Relaxed structures: P-3m1 Ho2O2Se(0001) on P4/nmm CaHCl(001)

6 cells of Ho2O2Se(0001) on 5 of CaHCl(001), with [11-20] along [100]; the film is strained by +0.5% and −3.3% in the plane and +1.2% along its normal. The learned potential PET-MAD placed the film on the substrate, for up to three pairs of terminations. DFT then relaxed up to 6 Å on each side of the interface, with the rest of the substrate held and the rest of the film rigid, and the same atoms of each slab alone.

The interface (30 Ca, 30 Cl, 30 H, 36 Ho, 36 O and 18 Se atoms), relaxed in r2SCAN+rVV10:
180
Lattice="3.8077 0 0 0 19.0387 0 0 0 53.76" pbc="T T F"
Cl 1.905 0.006 6.752
Cl 1.905 3.813 6.752
Cl 1.905 7.621 6.752
Cl 1.905 11.429 6.752
Cl 1.905 15.237 6.752
Ca 0.002 1.907 7.9
Ca 0.002 5.715 7.9
Ca 0.002 9.522 7.9
Ca 0.002 13.33 7.9
Ca 0.002 17.138 7.9
H 3.806 0.002 9.209
H 1.902 1.907 9.209
H 3.806 3.809 9.209
H 1.902 5.715 9.209
H 3.806 7.617 9.209
H 1.902 9.523 9.209
H 3.806 11.425 9.209
H 1.902 13.33 9.209
H 3.806 15.233 9.209
H 1.902 17.138 9.209
Ca 1.901 0.003 10.521
Ca 1.901 3.811 10.521
Ca 1.901 7.618 10.521
Ca 1.901 11.426 10.521
Ca 1.901 15.234 10.521
Cl 0 1.904 11.58
Cl 0 5.712 11.58
Cl 0 9.519 11.58
Cl 0 13.327 11.58
Cl 0 17.135 11.58
Cl 1.904 0 13.624
Cl 1.904 3.808 13.624
Cl 1.904 7.615 13.624
Cl 1.904 11.423 13.624
Cl 1.904 15.231 13.624
Ca 0 1.904 14.683
Ca 0 5.712 14.683
Ca 0 9.519 14.683
Ca 0 13.327 14.683
Ca 0 17.135 14.683
H 0 0 16.006
H 1.904 1.904 16.006
H 0 3.808 16.006
H 1.904 5.712 16.006
H 0 7.615 16.006
H 1.904 9.519 16.006
H 0 11.423 16.006
H 1.904 13.327 16.006
H 0 15.231 16.006
H 1.904 17.135 16.006
Ca 1.904 0 17.328
Ca 1.904 3.808 17.328
Ca 1.904 7.615 17.328
Ca 1.904 11.423 17.328
Ca 1.904 15.231 17.328
Cl 0 1.904 18.387
Cl 0 5.712 18.387
Cl 0 9.519 18.387
Cl 0 13.327 18.387
Cl 0 17.135 18.387
Cl 1.904 0 20.431
Cl 1.904 3.808 20.431
Cl 1.904 7.615 20.431
Cl 1.904 11.423 20.431
Cl 1.904 15.231 20.431
Ca 3.805 1.908 21.494
Ca 0.009 5.701 21.496
Ca 3.797 9.509 21.486
Ca 0.01 13.33 21.49
Ca 3.807 17.146 21.489
H 3.804 0.019 22.809
H 1.894 1.907 22.818
H 0.005 3.801 22.813
H 1.929 5.7 22.813
H 3.805 7.598 22.809
H 1.875 9.509 22.802
H 0 11.408 22.803
H 1.929 13.329 22.789
H 0.006 15.248 22.797
H 1.899 17.148 22.8
Ca 1.902 0.011 24.122
Ca 1.91 3.799 24.139
Ca 1.898 7.598 24.112
Ca 1.906 11.418 24.089
Ca 1.911 15.247 24.093
Cl 3.677 9.475 25.248
Cl 0.095 13.339 25.191
Cl 3.78 17.176 25.233
Cl 3.759 1.924 25.281
Cl 0.114 5.675 25.264
O 2.919 0.277 28.027
O 1.101 3.509 27.991
O 2.907 6.721 28.045
O 1.093 9.884 28.098
O 2.923 13.001 28.13
O 1.086 16.135 28.078
Ho 2.983 2.44 28.568
Ho 1.028 5.648 28.596
Ho 2.975 8.836 28.647
Ho 1.034 18.284 28.638
Ho 1.039 11.985 28.716
Ho 2.972 15.125 28.693
Se 1.057 1.4 30.585
Se 2.954 4.566 30.581
Se 1.054 7.744 30.616
Se 2.954 17.266 30.626
Se 2.955 10.916 30.656
Se 1.055 14.098 30.66
Ho 2.958 0.346 32.595
Ho 1.052 3.518 32.589
Ho 2.958 6.69 32.592
Ho 1.052 9.859 32.606
Ho 2.958 13.033 32.612
Ho 1.052 16.209 32.608
O 2.957 2.485 33.176
O 1.053 5.658 33.176
O 2.957 8.831 33.176
O 1.053 12.004 33.176
O 2.957 15.177 33.176
O 1.053 18.35 33.176
O 2.956 0.32 34.872
O 1.052 3.493 34.872
O 2.956 6.666 34.872
O 1.052 9.839 34.872
O 2.956 13.012 34.872
O 1.052 16.186 34.872
Ho 2.957 2.461 35.45
Ho 1.053 5.634 35.45
Ho 2.957 8.807 35.45
Ho 1.053 11.981 35.45
Ho 2.957 15.154 35.45
Ho 1.053 18.327 35.45
Se 1.052 1.402 37.436
Se 2.956 4.575 37.436
Se 1.052 7.748 37.436
Se 2.956 10.922 37.436
Se 1.052 14.095 37.436
Se 2.956 17.268 37.436
Ho 2.957 0.343 39.422
Ho 1.053 3.516 39.422
Ho 2.957 6.689 39.422
Ho 1.053 9.863 39.422
Ho 2.957 13.036 39.422
Ho 1.053 16.209 39.422
O 2.957 2.485 40.001
O 1.053 5.658 40.001
O 2.957 8.831 40.001
O 1.053 12.004 40.001
O 2.957 15.177 40.001
O 1.053 18.35 40.001
O 2.956 0.32 41.697
O 1.052 3.493 41.697
O 2.956 6.666 41.697
O 1.052 9.839 41.697
O 2.956 13.012 41.697
O 1.052 16.186 41.697
Ho 2.953 2.462 42.295
Ho 1.05 5.636 42.295
Ho 2.953 8.809 42.295
Ho 1.05 11.982 42.295
Ho 2.953 15.155 42.295
Ho 1.05 18.328 42.295
Se 1.053 1.406 44.308
Se 2.957 4.58 44.308
Se 1.053 7.753 44.308
Se 2.957 10.926 44.308
Se 1.053 14.099 44.308
Se 2.957 17.272 44.308
Ho 2.957 0.346 46.322
Ho 1.053 3.52 46.322
Ho 2.957 6.693 46.322
Ho 1.053 9.866 46.322
Ho 2.957 13.039 46.322
Ho 1.053 16.212 46.322
O 2.958 2.482 46.92
O 1.055 5.655 46.92
O 2.958 8.829 46.92
O 1.055 12.002 46.92
O 2.958 15.175 46.92
O 1.055 18.348 46.92

The strained slab of P-3m1 Ho2O2Se(0001) alone (36 Ho, 36 O and 18 Se atoms), relaxed in r2SCAN+rVV10:
90
Lattice="3.8077 0 0 0 19.0387 0 0 0 32" pbc="T T F"
O 2.961 0.317 6.613
O 1.057 3.49 6.613
O 2.961 6.664 6.613
O 1.057 9.837 6.613
O 2.961 13.01 6.613
O 1.057 16.183 6.613
Ho 2.961 2.45 7.206
Ho 1.057 5.623 7.206
Ho 2.961 8.796 7.206
Ho 1.057 11.969 7.206
Ho 2.961 15.142 7.206
Ho 1.057 18.315 7.206
Se 1.057 1.395 9.182
Se 2.961 4.568 9.182
Se 1.057 7.741 9.182
Se 2.961 10.914 9.182
Se 1.057 14.087 9.182
Se 2.961 17.26 9.182
Ho 2.961 0.339 11.163
Ho 1.057 3.512 11.163
Ho 2.961 6.685 11.163
Ho 1.057 9.858 11.163
Ho 2.961 13.031 11.163
Ho 1.057 16.204 11.163
O 2.961 2.48 11.739
O 1.057 5.653 11.739
O 2.961 8.826 11.739
O 1.057 11.999 11.739
O 2.961 15.172 11.739
O 1.057 18.346 11.739
O 2.96 0.315 13.435
O 1.056 3.489 13.435
O 2.96 6.662 13.435
O 1.056 9.835 13.435
O 2.96 13.008 13.435
O 1.056 16.181 13.435
Ho 2.961 2.457 14.013
Ho 1.057 5.63 14.013
Ho 2.961 8.803 14.013
Ho 1.057 11.976 14.013
Ho 2.961 15.149 14.013
Ho 1.057 18.322 14.013
Se 1.056 1.398 15.999
Se 2.96 4.571 15.999
Se 1.056 7.744 15.999
Se 2.96 10.917 15.999
Se 1.056 14.09 15.999
Se 2.96 17.263 15.999
Ho 2.961 0.339 17.986
Ho 1.057 3.512 17.986
Ho 2.961 6.685 17.986
Ho 1.057 9.858 17.986
Ho 2.961 13.031 17.986
Ho 1.057 16.204 17.986
O 2.961 2.48 18.564
O 1.057 5.653 18.564
O 2.961 8.826 18.564
O 1.057 11.999 18.564
O 2.961 15.172 18.564
O 1.057 18.346 18.564
O 2.96 0.315 20.26
O 1.056 3.489 20.26
O 2.96 6.662 20.26
O 1.056 9.835 20.26
O 2.96 13.008 20.26
O 1.056 16.181 20.26
Ho 2.958 2.458 20.858
Ho 1.054 5.631 20.858
Ho 2.958 8.804 20.858
Ho 1.054 11.977 20.858
Ho 2.958 15.15 20.858
Ho 1.054 18.323 20.858
Se 1.057 1.402 22.871
Se 2.961 4.575 22.871
Se 1.057 7.748 22.871
Se 2.961 10.921 22.871
Se 1.057 14.094 22.871
Se 2.961 17.267 22.871
Ho 2.961 0.342 24.885
Ho 1.057 3.515 24.885
Ho 2.961 6.688 24.885
Ho 1.057 9.861 24.885
Ho 2.961 13.034 24.885
Ho 1.057 16.207 24.885
O 2.963 2.478 25.484
O 1.059 5.651 25.484
O 2.963 8.824 25.484
O 1.059 11.997 25.484
O 2.963 15.17 25.484
O 1.059 18.343 25.484
